Relaxed surfaces of S2Sc7B10 (P-31m)

Miller indices refer to the conventional cell with roughly a = 6.3 Å, c = 27.2 Å. A slab's termination, or an adsorbate's site, needn't be the most stable one. Unless it was free, the lattice is the bulk crystal's, which may come from another functional.

A (0001) slab (40 B, 8 S and 28 Sc atoms), relaxed in r2SCAN with the first 53 atoms held:
76
Lattice="6.2613 0 0 -3.1306 5.4224 0 0 0 40.5302" pbc="T T F"
B 1.565 0.906 12.779
B 4.694 0.903 12.779
B 0.002 1.808 12.779
B 3.131 1.807 12.793
B 0 3.615 12.793
B 3.132 3.614 12.779
B -1.565 4.517 12.779
B 1.564 4.52 12.779
Sc 3.129 0 14.534
Sc -1.565 2.71 14.534
Sc 1.566 2.712 14.534
Sc 0 0 14.562
B 1.569 0.906 16.309
B 4.692 0.906 16.309
B 0 1.812 16.309
B 3.131 1.807 16.309
B 0 3.615 16.309
B 3.131 3.611 16.309
B -1.562 4.517 16.309
B 1.562 4.517 16.309
Sc 0 0 18.055
Sc 3.132 0 18.083
Sc -1.566 2.712 18.083
Sc 1.565 2.71 18.083
B 1.567 0.903 19.838
B 4.696 0.906 19.838
B -0.002 1.808 19.838
B 3.131 1.807 19.825
B 0 3.615 19.825
B 3.129 3.614 19.838
B -1.564 4.52 19.838
B 1.565 4.517 19.838
Sc 0 0 21.598
Sc 3.132 0 21.624
Sc -1.566 2.713 21.624
Sc 1.564 2.71 21.624
B 1.567 0.876 23.304
B 4.719 0.919 23.304
B -0.025 1.795 23.304
B 3.105 3.627 23.304
B -1.563 4.547 23.304
B 1.589 4.503 23.304
B 3.131 1.807 23.481
B 0 3.615 23.481
Sc 3.656 0 25.167
Sc 1.303 2.257 25.167
Sc -1.828 3.166 25.167
S 1.992 0 27.024
S -0.996 1.725 27.024
S 2.135 3.697 27.024
Sc 4.108 0 28.605
Sc 1.076 1.864 28.605
Sc -2.054 3.558 28.605
Sc 3.133 0 7.566
Sc -1.567 2.713 7.566
Sc 1.564 2.709 7.566
B 1.552 0.896 9.235
B 4.71 0.896 9.235
B 0 1.792 9.235
B 3.131 1.807 9.249
B 0 3.615 9.249
B 3.13 3.631 9.235
B -1.579 4.527 9.235
B 1.579 4.526 9.235
Sc 0 0 11.017
Sc 3.13 0 11
Sc -1.565 2.71 11
Sc 1.566 2.712 11
S 3.131 1.807 30.137
S 0 3.615 30.137
Sc 2.137 0 31.811
Sc -1.068 1.85 31.811
Sc 2.062 3.572 31.811
S 4.212 0 33.075
S 1.025 1.775 33.075
S -2.106 3.648 33.075
